Relaxed point defects in Sm3SiS6Cl (P21)

Each is one defect in a periodic cell, named by the atoms that it adds and removes. Nearby atoms may have rearranged, and its site needn't be the most stable one. Unless it was free, the lattice is the bulk crystal's, which may come from another functional.

One Cl vacancy (Cl5S36Si6Sm18, charge -1), loosely relaxed in r2SCAN:
65
Lattice="-9.8892 0 -0.009 4.7583 0 -8.7661 0 -17.1174 0" pbc="T T T"
Cl 2.756 -11.552 -8
Cl 2.761 -5.875 -7.997
Cl 2.767 -0.17 -8
S -0.471 -15.778 -7.841
S -0.458 -10.105 -7.811
S -0.451 -4.385 -7.827
Sm 1.91 -14.27 -7.673
Sm 1.923 -8.597 -7.681
Sm 1.928 -2.861 -7.678
S -3.414 -0.145 -7.379
S -3.417 -11.553 -7.329
S -3.389 -5.875 -7.345
Sm -2.761 -14.257 -6.821
Sm -2.785 -8.605 -6.713
Sm -2.766 -2.839 -6.734
S -5.481 -14.398 -6.522
S -5.488 -8.698 -6.493
S -5.466 -3.017 -6.507
Si -0.156 -16.617 -5.889
Si -0.138 -10.948 -5.867
S -0.11 -7.323 -5.867
Si -0.15 -5.229 -5.878
S -0.118 -1.603 -5.876
S -0.093 -13.033 -5.835
Sm -5.494 -17.1 -5.601
Sm -5.508 -11.462 -5.591
Sm -5.504 -5.744 -5.61
S 1.709 -15.817 -5.238
S 1.705 -10.111 -5.215
S 1.699 -4.396 -5.222
S -1.629 -15.766 -4.613
S -1.631 -10.105 -4.596
S -1.644 -4.382 -4.611
S -3.504 -12.967 -4.18
S -3.494 -7.251 -4.172
S -3.489 -1.532 -4.177
S -6.834 -1.535 -3.556
S -6.851 -12.996 -3.507
S -6.83 -7.262 -3.548
Sm 0.383 -8.605 -3.157
Sm 0.369 -2.846 -3.178
Sm 0.468 -14.34 -3.067
S -5.001 -15.883 -2.911
Si -4.989 -13.79 -2.878
S -5.02 -10.187 -2.896
Si -4.983 -8.098 -2.895
S -5.021 -4.46 -2.91
Si -4.985 -2.362 -2.899
S 0.34 -5.864 -2.283
S 0.33 -0.142 -2.264
S 0.347 -11.573 -2.241
Sm -2.365 -17.103 -2.069
Sm -2.351 -11.466 -2.075
Sm -2.359 -5.732 -2.064
S -1.722 -14.427 -1.402
S -1.745 -8.722 -1.435
S -1.736 -3.031 -1.425
Sm -7.064 -17.026 -1.125
Sm -7.061 -11.504 -1.061
Sm -7.066 -5.74 -1.098
S -4.677 -7.246 -0.951
S -4.682 -1.519 -0.955
S -4.651 -12.961 -0.939
Cl -7.895 -8.725 -0.766
Cl -7.897 -3.034 -0.796

One S vacancy (Cl6S35Si6Sm18, charge +2), relaxed in r2SCAN:
65
Lattice="-9.8892 0 -0.009 4.7583 0 -8.7661 0 -17.1174 0" pbc="T T T"
Cl 2.745 -11.664 -7.967
Cl 2.785 -5.854 -7.984
Cl 2.805 -0.11 -7.967
S -0.431 -10.191 -7.893
S -0.389 -15.758 -7.815
S -0.444 -4.378 -7.831
Sm 1.894 -8.537 -7.692
Sm 1.92 -2.868 -7.66
Sm 1.997 -14.352 -7.497
S -3.438 -11.587 -7.389
S -3.384 -5.857 -7.334
S -3.341 -0.12 -7.32
Sm -2.618 -14.232 -6.699
Sm -2.731 -8.517 -6.748
Sm -2.732 -2.869 -6.717
S -5.463 -8.63 -6.513
S -5.459 -2.996 -6.487
S -5.376 -14.518 -6.217
Si -0.141 -16.638 -5.85
S -0.081 -13.038 -5.859
Si -0.141 -10.932 -5.904
S -0.123 -7.316 -5.891
Si -0.152 -5.214 -5.88
S -0.114 -1.605 -5.858
Sm -5.498 -11.187 -5.599
Sm -5.492 -5.728 -5.563
Sm -5.481 -0.257 -5.571
S 1.682 -10.056 -5.244
S 1.698 -4.405 -5.21
S 1.714 -15.877 -5.13
S -1.639 -15.791 -4.579
S -1.652 -10.112 -4.641
S -1.647 -4.396 -4.601
S -3.512 -12.886 -4.216
Si -5.22 -14.111 -4.058
S -3.484 -7.288 -4.123
S -3.464 -1.587 -4.123
S -6.901 -12.915 -3.667
S -6.817 -7.286 -3.52
S -6.849 -1.609 -3.498
Sm 0.349 -8.487 -3.216
Sm 0.357 -2.888 -3.154
Sm 0.338 -14.34 -3.119
S -5.065 -15.868 -2.971
S -5.01 -4.485 -2.86
S -5.022 -10.24 -2.814
Si -4.975 -8.114 -2.835
Si -4.977 -2.394 -2.845
S 0.35 -11.572 -2.336
S 0.326 -5.826 -2.271
S 0.315 -0.062 -2.201
Sm -2.289 -11.382 -2.071
Sm -2.388 -5.684 -2.028
Sm -2.397 0.001 -2.034
S -1.962 -14.319 -1.363
S -1.724 -8.751 -1.412
S -1.745 -2.976 -1.402
Sm -7.17 -11.395 -1.115
Sm -7.063 -5.699 -1.096
Sm -7.074 -0.026 -1.081
S -4.694 -7.252 -0.902
S -4.682 -1.487 -0.923
Cl -7.726 -14.322 -0.782
Cl -7.963 -8.752 -0.787
Cl -7.927 -2.996 -0.752

One S vacancy (Cl6S35Si6Sm18, charge +1, atomic moments summing to 0.5 μB), relaxed in r2SCAN:
65
Lattice="-9.8892 0 -0.009 4.7583 0 -8.7661 0 -17.1174 0" pbc="T T T"
Cl 2.749 -11.631 -7.976
Cl 2.776 -5.855 -7.982
Cl 2.805 -0.128 -7.962
S -0.433 -10.188 -7.886
S -0.403 -15.761 -7.817
S -0.449 -4.378 -7.824
Sm 1.889 -8.557 -7.709
Sm 1.917 -2.87 -7.661
Sm 1.992 -14.34 -7.524
S -3.448 -11.546 -7.375
S -3.385 -5.859 -7.326
S -3.351 -0.138 -7.335
Sm -2.6 -14.183 -6.708
Sm -2.741 -8.554 -6.741
Sm -2.742 -2.866 -6.716
S -5.476 -8.635 -6.513
S -5.467 -3 -6.488
S -5.377 -14.491 -6.224
Si -0.144 -16.627 -5.851
S -0.056 -13.031 -5.852
Si -0.133 -10.933 -5.902
S -0.118 -7.321 -5.886
Si -0.152 -5.224 -5.876
S -0.115 -1.601 -5.858
Sm -5.523 -11.224 -5.595
Sm -5.498 -5.741 -5.57
Sm -5.476 -0.234 -5.572
S 1.687 -10.058 -5.243
S 1.695 -4.403 -5.208
S 1.707 -15.865 -5.134
S -1.649 -15.783 -4.59
S -1.642 -10.114 -4.635
S -1.646 -4.398 -4.597
S -3.487 -12.892 -4.222
Si -5.204 -14.094 -4.054
S -3.492 -7.287 -4.133
S -3.465 -1.588 -4.125
S -6.888 -12.919 -3.641
S -6.815 -7.289 -3.519
S -6.849 -1.607 -3.508
Sm 0.361 -8.532 -3.189
Sm 0.312 -14.283 -3.106
Sm 0.349 -2.88 -3.149
S -5.056 -15.867 -2.984
S -5.012 -4.487 -2.857
S -5.012 -10.241 -2.819
Si -4.973 -8.12 -2.839
Si -4.98 -2.395 -2.849
S 0.358 -11.534 -2.308
S 0.341 -5.828 -2.269
S 0.304 -0.088 -2.217
Sm -2.291 -11.417 -2.064
Sm -2.394 -17.093 -2.039
Sm -2.369 -5.715 -2.033
S -1.962 -14.334 -1.363
S -1.723 -8.717 -1.424
S -1.752 -2.996 -1.397
Sm -7.138 -11.426 -1.11
Sm -7.064 -5.72 -1.082
Sm -7.093 -0.008 -1.102
S -4.687 -7.25 -0.908
S -4.689 -1.48 -0.931
Cl -7.759 -14.339 -0.779
Cl -7.929 -8.732 -0.773
Cl -7.922 -3.013 -0.757

One Sm vacancy (Cl6S36Si6Sm17, charge -3), loosely relaxed in r2SCAN:
65
Lattice="-9.8892 0 -0.009 4.7583 0 -8.7661 0 -17.1174 0" pbc="T T T"
Cl 2.795 -11.561 -7.983
Cl 2.743 -5.844 -8.003
Cl 2.768 -0.208 -8.001
S -0.466 -15.776 -7.836
S -0.428 -10.096 -7.787
S -0.451 -4.396 -7.825
Sm 1.897 -14.234 -7.727
Sm 1.877 -8.582 -7.653
Sm 1.927 -2.882 -7.682
S -3.385 -0.276 -7.386
S -3.389 -5.819 -7.312
S -3.433 -11.436 -7.225
Sm -2.734 -14.019 -6.806
Sm -2.778 -8.681 -6.73
Sm -2.784 -2.911 -6.731
S -5.419 -14.449 -6.596
S -5.516 -8.62 -6.506
S -5.486 -3.026 -6.502
Si -0.159 -16.607 -5.889
S -0.08 -12.981 -5.855
Si -0.125 -10.876 -5.856
Si -0.148 -5.243 -5.875
S -0.116 -1.599 -5.88
S -0.114 -7.318 -5.848
Sm -5.46 -17.076 -5.616
Sm -5.52 -5.771 -5.616
Sm -5.511 -11.412 -5.529
S 1.695 -15.79 -5.242
S 1.737 -10.094 -5.185
S 1.7 -4.402 -5.23
S -1.657 -15.746 -4.65
S -1.602 -10.039 -4.57
S -1.629 -4.382 -4.6
S -3.48 -7.203 -4.206
S -3.486 -1.544 -4.185
S -3.52 -12.983 -4.138
S -6.841 -12.993 -3.615
S -6.824 -1.549 -3.585
S -6.814 -7.278 -3.548
Sm 0.412 -14.116 -3.168
Sm 0.373 -2.909 -3.166
S -4.932 -10.163 -2.975
Sm 0.476 -8.774 -3.021
S -5.024 -15.871 -2.896
Si -4.943 -8.11 -2.933
S -5.029 -4.472 -2.909
Si -4.984 -2.38 -2.914
Si -5.045 -13.74 -2.826
S 0.236 -11.561 -2.276
S 0.358 -5.862 -2.295
S 0.314 -0.249 -2.311
Sm -2.365 -17.093 -2.085
Sm -2.436 -11.414 -2.062
Sm -2.336 -5.777 -2.077
S -1.706 -14.488 -1.42
S -1.742 -8.681 -1.4
S -1.757 -3.059 -1.43
Sm -7.073 -5.819 -1.069
Sm -7.089 -0.018 -1.13
S -4.646 -7.247 -0.979
S -4.679 -1.536 -0.967
S -4.685 -12.927 -0.91
Cl -7.926 -14.548 -0.819
Cl -7.877 -3.07 -0.811
Cl -7.851 -8.588 -0.71

One Sm vacancy (Cl6S36Si6Sm17, charge -2, atomic moments summing to 0.6 μB), loosely relaxed in r2SCAN:
65
Lattice="-9.8892 0 -0.009 4.7583 0 -8.7661 0 -17.1174 0" pbc="T T T"
Cl 2.822 -11.56 -7.998
Cl 2.758 -5.84 -8.007
Cl 2.769 -0.186 -8.008
S -0.479 -15.777 -7.848
S -0.406 -10.093 -7.771
S -0.449 -4.406 -7.824
Sm 1.901 -14.256 -7.733
Sm 1.907 -8.571 -7.661
Sm 1.923 -2.877 -7.682
S -3.397 -0.239 -7.373
S -3.379 -5.831 -7.315
S -3.388 -11.426 -7.165
Sm -2.743 -14.048 -6.795
Sm -2.768 -8.681 -6.721
Sm -2.785 -2.898 -6.736
S -5.44 -14.419 -6.564
S -5.494 -8.627 -6.51
S -5.488 -3.008 -6.498
Si -0.176 -16.623 -5.909
S -0.056 -13.007 -5.869
Si -0.068 -10.904 -5.864
Si -0.15 -5.24 -5.869
S -0.128 -1.608 -5.889
S -0.116 -7.325 -5.842
Sm -5.468 -17.093 -5.609
Sm -5.504 -5.756 -5.615
Sm -5.512 -11.426 -5.525
S 1.689 -15.817 -5.267
S 1.766 -10.079 -5.178
S 1.701 -4.403 -5.23
S -1.673 -15.761 -4.662
S -1.635 -4.378 -4.601
S -1.516 -10.128 -4.496
S -3.456 -7.226 -4.201
S -3.492 -1.541 -4.177
S -3.543 -12.994 -4.115
S -6.881 -13.012 -3.592
S -6.787 -7.265 -3.55
S -6.828 -1.549 -3.574
Sm 0.409 -14.267 -3.216
Sm 0.377 -2.893 -3.176
Sm 0.493 -8.597 -3.073
S -4.948 -10.176 -2.974
S -5.04 -15.873 -2.88
Si -4.927 -8.118 -2.928
S -5.022 -4.474 -2.906
Si -4.986 -2.38 -2.903
Si -5.064 -13.749 -2.804
S 0.173 -11.532 -2.499
S 0.361 -5.83 -2.29
S 0.308 -0.212 -2.321
Sm -2.381 -17.1 -2.077
Sm -2.346 -5.753 -2.074
Sm -2.553 -11.427 -2.005
S -1.693 -14.451 -1.431
S -1.712 -8.703 -1.414
S -1.751 -3.033 -1.433
Sm -7.055 -5.809 -1.066
Sm -7.093 -0.014 -1.116
S -4.633 -7.256 -0.975
S -4.687 -1.539 -0.955
S -4.728 -12.938 -0.881
Cl -7.966 -14.527 -0.804
Cl -7.886 -3.054 -0.806
Cl -7.855 -8.593 -0.722

One Si vacancy (Cl6S36Si5Sm18, charge -4), relaxed in r2SCAN:
65
Lattice="-9.8892 0 -0.009 4.7583 0 -8.7661 0 -17.1174 0" pbc="T T T"
Cl 2.737 -5.897 -7.971
Cl 2.789 -0.212 -8.007
Cl 2.872 -11.484 -7.917
S -0.441 -15.783 -7.82
S -0.45 -10.018 -7.8
S -0.447 -4.372 -7.816
Sm 1.854 -14.14 -7.698
Sm 1.944 -8.622 -7.659
Sm 1.962 -2.849 -7.652
S -3.389 -11.489 -7.458
S -3.369 -5.917 -7.359
S -3.376 -0.215 -7.403
Sm -2.769 -2.8 -6.754
Sm -2.702 -14.076 -6.679
Sm -2.797 -8.664 -6.744
S -5.439 -14.381 -6.593
S -5.485 -8.679 -6.462
S -5.44 -3.111 -6.508
Si -0.13 -16.609 -5.879
S -0.097 -12.941 -5.858
Si -0.154 -10.854 -5.862
S -0.11 -7.302 -5.862
Si -0.153 -5.223 -5.869
S -0.089 -1.603 -5.863
Sm -5.494 -5.793 -5.625
Sm -5.378 -16.927 -5.41
Sm -5.45 -11.687 -5.436
S 1.711 -15.769 -5.241
S 1.687 -10.053 -5.189
S 1.69 -4.392 -5.198
S -1.623 -15.768 -4.629
S -1.663 -10.043 -4.601
S -1.657 -4.388 -4.612
S -3.343 -12.961 -4.288
S -3.498 -7.257 -4.173
S -3.441 -1.594 -4.162
S -7.007 -12.965 -3.633
S -6.834 -7.273 -3.558
S -6.837 -1.59 -3.606
Sm 0.422 -14.081 -3.24
Sm 0.319 -2.814 -3.158
Sm 0.342 -8.688 -3.111
S -5.014 -15.897 -2.906
S -5.02 -10.193 -2.907
Si -4.989 -8.1 -2.899
S -5.029 -4.479 -2.916
Si -4.983 -2.374 -2.909
S 0.328 -5.909 -2.284
S 0.291 -0.202 -2.272
S 0.218 -11.478 -2.184
Sm -2.534 -16.947 -2.073
Sm -2.569 -11.664 -2.093
Sm -2.361 -5.787 -2.05
S -1.67 -14.397 -1.386
S -1.809 -8.695 -1.432
S -1.761 -3.131 -1.392
Sm -6.972 -17.009 -1.276
Sm -6.921 -11.632 -1.248
Sm -7.088 -5.774 -1.11
S -4.696 -7.243 -0.955
S -4.698 -1.582 -0.942
Cl -7.951 -14.422 -0.766
Cl -7.848 -8.725 -0.809
Cl -7.91 -3.106 -0.824
S -4.638 -12.899 -0.686

One Si vacancy (Cl6S36Si5Sm18, charge -3, atomic moments summing to 0.7 μB), loosely relaxed in r2SCAN:
65
Lattice="-9.8892 0 -0.009 4.7583 0 -8.7661 0 -17.1174 0" pbc="T T T"
Cl 2.892 -11.497 -7.955
Cl 2.754 -5.913 -7.974
Cl 2.771 -0.191 -8.003
S -0.461 -15.781 -7.824
S -0.431 -10.036 -7.791
S -0.445 -4.369 -7.822
Sm 1.835 -14.151 -7.699
Sm 1.978 -8.642 -7.677
Sm 1.958 -2.845 -7.652
S -3.367 -11.485 -7.425
S -3.362 -5.912 -7.358
S -3.4 -0.182 -7.377
Sm -2.779 -2.796 -6.75
Sm -2.733 -14.111 -6.666
Sm -2.764 -8.635 -6.732
S -5.478 -14.354 -6.566
S -5.457 -8.698 -6.456
S -5.449 -3.091 -6.504
Si -0.159 -16.614 -5.888
Si -0.139 -10.889 -5.856
S -0.092 -7.307 -5.866
Si -0.15 -5.222 -5.874
S -0.109 -1.602 -5.865
S -0.103 -12.976 -5.833
Sm -5.483 -5.775 -5.623
Sm -5.412 -11.615 -5.498
Sm -5.44 -16.943 -5.445
S 1.686 -15.783 -5.239
S 1.721 -10.095 -5.202
S 1.691 -4.389 -5.203
S -1.654 -15.782 -4.627
S -1.631 -10.057 -4.594
S -1.658 -4.385 -4.615
S -3.397 -12.959 -4.288
S -3.484 -7.259 -4.168
S -3.482 -1.551 -4.158
S -7.001 -12.988 -3.603
S -6.821 -7.276 -3.558
S -6.864 -1.584 -3.598
Sm 0.374 -14.209 -3.212
Sm 0.318 -2.822 -3.159
Sm 0.377 -8.662 -3.134
S -5.133 -15.816 -2.933
S -5.015 -10.205 -2.906
Si -4.975 -8.108 -2.9
S -5.026 -4.47 -2.911
Si -5.007 -2.366 -2.906
S 0.365 -11.536 -2.27
S 0.34 -5.9 -2.287
S 0.26 -0.171 -2.27
Sm -2.548 -16.942 -2.076
Sm -2.538 -11.66 -2.112
Sm -2.349 -5.77 -2.049
S -1.69 -14.39 -1.398
S -1.767 -8.756 -1.447
S -1.776 -3.103 -1.402
Sm -7.012 -17.017 -1.246
Sm -6.876 -11.594 -1.125
Sm -7.069 -5.765 -1.106
S -4.67 -7.254 -0.958
S -4.712 -1.544 -0.952
Cl -7.952 -14.409 -0.754
Cl -7.834 -8.733 -0.8
Cl -7.915 -3.085 -0.815
S -4.606 -12.902 -0.719

One interstitial Cl atom (Cl7S36Si6Sm18, charge +1), loosely relaxed in r2SCAN:
67
Lattice="-9.8892 0 -0.009 4.7583 0 -8.7661 0 -17.1174 0" pbc="T T T"
Cl -4.09 -12.143 -8.113
Cl 2.663 -11.618 -7.984
Cl 2.772 -5.887 -8.031
Cl 2.767 -0.209 -8.033
S -0.453 -15.883 -7.862
S -0.405 -10.106 -7.859
S -0.433 -4.436 -7.846
Sm 1.927 -14.383 -7.69
Sm 1.978 -8.589 -7.739
Sm 1.931 -2.906 -7.707
S -3.423 -5.772 -7.433
S -3.395 -0.176 -7.37
Sm -2.813 -14.465 -6.794
Sm -2.671 -8.321 -6.728
Sm -2.755 -2.891 -6.745
S -5.44 -8.673 -6.568
S -5.494 -14.533 -6.48
S -5.471 -3.02 -6.528
S -2.879 -10.983 -6.203
S -0.059 -13.087 -5.95
Si 0.016 -11.002 -5.969
Si -0.157 -16.706 -5.908
S -0.053 -7.339 -5.851
Si -0.124 -5.242 -5.887
S -0.119 -1.678 -5.899
Sm -5.533 -11.428 -5.608
Sm -5.519 -5.74 -5.64
Sm -5.525 -0.108 -5.622
S 1.695 -15.899 -5.245
S 1.755 -10.072 -5.223
S 1.722 -4.423 -5.234
S -1.621 -10.254 -4.688
S -1.653 -15.85 -4.648
S -1.636 -4.433 -4.628
S -3.521 -13.081 -4.165
S -3.469 -7.259 -4.183
S -3.479 -1.584 -4.199
S -6.834 -13.032 -3.643
S -6.81 -7.293 -3.561
S -6.83 -1.634 -3.587
Sm 0.365 -14.356 -3.238
Sm 0.363 -2.887 -3.206
Sm 0.436 -8.519 -3.137
S -4.958 -10.22 -2.968
S -4.992 -4.52 -2.951
S -5.054 -15.98 -2.917
Si -5.011 -13.894 -2.913
Si -4.958 -8.117 -2.919
Si -4.966 -2.426 -2.929
S 0.331 -11.589 -2.491
S 0.362 -5.882 -2.271
S 0.313 -0.204 -2.329
Sm -2.367 -11.561 -2.055
Sm -2.358 -5.713 -2.068
Sm -2.381 -0.056 -2.081
S -1.727 -8.801 -1.505
S -1.736 -3.045 -1.455
S -1.725 -14.444 -1.439
Sm -7.034 -11.47 -1.347
Sm -7.008 -5.689 -1.165
Sm -7.069 -0.126 -1.15
S -4.743 -13.024 -0.972
S -4.673 -7.286 -0.97
S -4.672 -1.605 -0.978
Cl -7.853 -14.593 -0.933
Cl -7.902 -8.851 -0.766
Cl -7.901 -3.022 -0.807

One interstitial Cl atom (Cl7S36Si6Sm18, charge -1), relaxed in r2SCAN:
67
Lattice="-9.8892 0 -0.009 4.7583 0 -8.7661 0 -17.1174 0" pbc="T T T"
Cl 3.182 -5.279 -8.401
Cl 2.919 -11.661 -8.101
Cl 2.801 -0.09 -8.068
S -0.421 -15.768 -7.888
Sm 2.143 -8.933 -7.931
S -0.404 -10.071 -7.846
S -0.44 -4.411 -7.792
Sm 1.952 -2.855 -7.784
Sm 1.973 -14.305 -7.742
S -3.303 -11.623 -7.393
S -3.367 -0.106 -7.38
S -3.41 -5.819 -7.348
Sm -2.724 -14.281 -6.771
Sm -2.721 -8.541 -6.744
Sm -2.793 -2.814 -6.742
S -5.436 -14.39 -6.538
S -5.334 -8.865 -6.535
S -5.492 -2.864 -6.468
Cl 2 -6.979 -6.349
Si -0.117 -16.609 -5.941
S -0.059 -13.031 -5.93
Si -0.089 -10.935 -5.912
S -0.084 -1.565 -5.95
Si -0.229 -5.142 -5.785
Sm -5.601 -5.739 -5.665
Sm -5.412 -11.459 -5.622
Sm -5.511 -0.002 -5.646
S -0.716 -7.153 -5.403
S 1.737 -15.791 -5.283
S 1.774 -10.165 -5.279
S 1.651 -4.254 -5.232
S -1.592 -15.771 -4.653
S -1.584 -10.111 -4.651
S -1.666 -4.125 -4.576
S -3.433 -12.969 -4.214
S -3.572 -7.204 -4.191
S -3.515 -1.446 -4.221
S -6.767 -12.945 -3.574
S -6.811 -1.486 -3.557
S -6.769 -7.239 -3.442
Sm 0.498 -8.487 -3.3
Sm 0.442 -14.275 -3.219
Sm 0.44 -2.755 -3.193
S -4.986 -15.859 -2.927
Si -4.927 -13.774 -2.915
S -4.945 -10.155 -2.882
S -5.009 -4.423 -2.934
Si -4.964 -2.334 -2.926
Si -4.925 -8.05 -2.823
S 0.42 -11.567 -2.323
S 0.453 -5.738 -2.334
S 0.404 -0.033 -2.314
Sm -2.268 -11.445 -2.176
Sm -2.282 -5.632 -2.22
Sm -2.332 -17.106 -2.128
S -1.601 -8.695 -1.61
S -1.737 -2.77 -1.585
S -1.688 -14.383 -1.495
Sm -7.015 -17.1 -1.117
Sm -6.997 -11.407 -1.13
Sm -6.989 -5.695 -1.057
S -4.607 -12.92 -0.982
S -4.662 -1.508 -0.972
S -4.529 -7.206 -0.893
Cl -7.842 -14.402 -0.824
Cl -7.863 -8.712 -0.776
Cl -7.87 -2.954 -0.783

One interstitial S atom (Cl6S37Si6Sm18, charge -2), loosely relaxed in r2SCAN:
67
Lattice="-9.8892 0 -0.009 4.7583 0 -8.7661 0 -17.1174 0" pbc="T T T"
Cl 2.863 -5.933 -8.093
Cl 2.731 -0.118 -8.095
Cl 2.787 -11.603 -8.034
S -0.478 -4.43 -7.964
S -0.435 -15.831 -7.869
S -0.433 -10.108 -7.866
Sm 1.93 -14.31 -7.753
Sm 1.906 -2.877 -7.825
Sm 1.992 -8.603 -7.718
S -3.349 -11.597 -7.337
S -3.368 -0.002 -7.275
S -3.447 -5.858 -7.21
Sm -2.754 -14.344 -6.71
Sm -2.782 -8.602 -6.674
S -5.491 -14.335 -6.541
S -5.451 -8.819 -6.515
S -5.573 -2.854 -6.535
Sm -2.83 -2.916 -6.41
Si -0.027 -5.297 -6.076
S -0.038 -7.391 -5.973
Si -0.125 -16.675 -5.919
S -0.086 -13.061 -5.913
Si -0.126 -10.975 -5.934
S -0.078 -1.639 -5.905
Sm -5.552 -17.071 -5.671
Sm -5.493 -11.493 -5.624
S 1.776 -4.434 -5.461
Sm -5.554 -5.585 -5.398
S 1.712 -15.794 -5.301
S 1.722 -10.164 -5.271
S -1.561 -15.788 -4.615
S -1.603 -10.15 -4.632
S -1.3 -4.48 -4.646
S -3.478 -12.983 -4.185
S -3.448 -7.346 -4.182
S -3.602 -1.265 -4.235
S -3.93 -4.163 -3.784
S -6.821 -7.408 -3.555
S -6.851 -1.319 -3.62
S -6.802 -12.981 -3.543
Sm 0.45 -14.363 -3.165
Sm 0.405 -8.652 -3.21
Sm 0.731 -3.019 -3.139
Si -5.129 -2.52 -3.037
Si -4.955 -13.809 -2.88
S -4.973 -10.236 -2.886
Si -4.945 -8.141 -2.917
S -5.007 -15.87 -2.848
S -6.618 -4.19 -2.787
S 0.393 -11.583 -2.297
S 0.381 -5.989 -2.291
S 0.407 -0.071 -2.291
Sm -2.317 -11.488 -2.086
Sm -2.278 -5.705 -2.127
Sm -2.312 -0.097 -2.149
S -1.711 -14.417 -1.486
S -1.704 -8.814 -1.459
S -1.604 -3.004 -1.504
Sm -7.028 -11.48 -1.083
S -4.661 -1.67 -1.082
S -4.617 -7.215 -1.017
Sm -7.022 -0.101 -1.02
S -4.637 -12.946 -0.943
Sm -7.129 -5.952 -0.935
Cl -7.853 -14.396 -0.763
Cl -7.908 -8.794 -0.737
Cl -8.078 -2.707 -0.417

One interstitial S atom (Cl6S37Si6Sm18, charge -1, atomic moments summing to 0.7 μB), loosely relaxed in r2SCAN:
67
Lattice="-9.8892 0 -0.009 4.7583 0 -8.7661 0 -17.1174 0" pbc="T T T"
Cl 2.758 -0.143 -8.084
Cl 2.796 -11.59 -8.025
Cl 2.855 -5.917 -8.044
S -0.502 -4.405 -7.951
S -0.431 -15.826 -7.877
S -0.437 -10.11 -7.851
Sm 1.916 -2.88 -7.801
Sm 1.937 -14.302 -7.745
Sm 1.963 -8.602 -7.703
S -3.357 -11.584 -7.339
S -3.371 -0.069 -7.332
S -3.433 -5.841 -7.191
Sm -2.74 -14.319 -6.728
Sm -2.777 -8.606 -6.666
Sm -2.818 -2.857 -6.586
S -5.467 -14.357 -6.543
S -5.464 -8.76 -6.494
S -5.543 -2.933 -6.523
Si -0.138 -5.267 -6.039
Si -0.118 -16.669 -5.928
S -0.085 -13.06 -5.904
Si -0.128 -10.972 -5.917
S -0.102 -7.362 -5.942
S -0.07 -1.634 -5.916
Sm -5.526 -17.066 -5.671
Sm -5.49 -11.472 -5.616
Sm -5.581 -5.666 -5.473
S 1.697 -4.445 -5.429
S 1.72 -15.796 -5.299
S 1.72 -10.148 -5.263
S -1.576 -15.802 -4.632
S -1.604 -10.144 -4.616
S -1.44 -4.383 -4.62
S -3.552 -1.351 -4.258
S -3.464 -12.97 -4.19
S -3.445 -7.329 -4.165
S -6.796 -12.982 -3.552
S -4.038 -4.311 -3.583
S -6.831 -1.329 -3.635
S -6.816 -7.391 -3.529
Sm 0.436 -14.344 -3.184
Sm 0.417 -8.653 -3.202
Sm 0.683 -2.999 -3.165
Si -5.067 -2.452 -3.033
S -4.978 -15.876 -2.887
Si -4.943 -13.804 -2.895
S -4.969 -10.227 -2.878
Si -4.938 -8.132 -2.895
S -6.476 -4.217 -2.85
S 0.394 -11.574 -2.293
S 0.413 -5.945 -2.326
S 0.405 -0.099 -2.31
Sm -2.318 -11.475 -2.076
Sm -2.227 -5.78 -2.057
Sm -2.3 -0.086 -2.146
S -1.706 -14.427 -1.482
S -1.617 -3.029 -1.497
S -1.686 -8.775 -1.437
Sm -7.02 -11.473 -1.088
S -4.657 -1.649 -1.073
Sm -7.015 -0.064 -1.076
S -4.62 -7.216 -0.987
S -4.635 -12.956 -0.95
Sm -7.132 -5.937 -0.917
Cl -7.86 -14.41 -0.779
Cl -7.914 -8.772 -0.724
Cl -8.056 -2.814 -0.555

One interstitial Sm atom (Cl6S36Si6Sm19, charge +3), relaxed in r2SCAN:
67
Lattice="-9.8892 0 -0.009 4.7583 0 -8.7661 0 -17.1174 0" pbc="T T T"
Sm -5.112 -1.587 -8.758
Cl 2.83 -11.556 -7.99
Cl 2.762 -5.859 -7.986
Cl 2.64 -0.178 -7.94
S -0.41 -15.786 -7.806
S -0.427 -10.112 -7.822
S -0.486 -4.503 -7.795
Sm 1.941 -8.608 -7.666
Sm 1.955 -14.2 -7.633
Sm 1.733 -2.99 -7.614
S -3.377 -11.536 -7.347
S -3.377 -5.839 -7.304
S -3.304 -0.224 -7.347
Sm -2.71 -14.147 -6.725
Sm -2.728 -8.602 -6.698
Sm -2.649 -3.036 -6.578
S -5.419 -14.432 -6.486
S -5.449 -8.672 -6.494
S -5.498 -3.001 -6.509
Si -0.127 -16.629 -5.859
S -0.086 -13.018 -5.856
Si -0.123 -10.921 -5.867
S -0.087 -7.399 -5.849
Si -0.129 -5.337 -5.843
S -0.114 -1.632 -5.849
Sm -5.478 -11.379 -5.575
Sm -5.503 -5.874 -5.601
Sm -5.476 -16.994 -5.436
S 1.711 -15.806 -5.174
S 1.734 -10.12 -5.213
S 1.734 -4.487 -5.234
S -1.635 -15.787 -4.617
S -1.619 -10.104 -4.59
S -1.6 -4.493 -4.54
S -3.442 -12.918 -4.157
S -3.475 -7.283 -4.159
S -3.472 -1.579 -4.182
S -6.811 -12.94 -3.554
S -6.822 -7.312 -3.537
S -6.806 -1.538 -3.537
Sm 0.434 -3.01 -3.294
Sm 0.365 -14.155 -3.18
Sm 0.411 -8.615 -3.166
S -4.967 -15.814 -2.908
Si -4.949 -13.694 -2.888
S -4.994 -10.2 -2.892
Si -4.964 -8.118 -2.882
S -5.014 -4.505 -2.891
Si -4.966 -2.423 -2.902
S 0.354 -11.524 -2.258
S 0.371 -5.823 -2.268
S 0.375 -0.21 -2.26
Sm -2.456 -17.01 -2.16
Sm -2.362 -11.371 -2.036
Sm -2.354 -5.865 -2.027
S -1.719 -14.451 -1.395
S -1.706 -8.686 -1.419
S -1.733 -3.034 -1.406
Sm -6.853 -17.002 -1.161
Sm -7.027 -11.395 -1.1
Sm -7.042 -5.854 -1.089
S -4.627 -1.542 -0.965
S -4.66 -12.935 -0.922
S -4.662 -7.3 -0.926
Cl -7.895 -14.43 -0.781
Cl -7.752 -3.074 -0.796
Cl -7.909 -8.696 -0.743
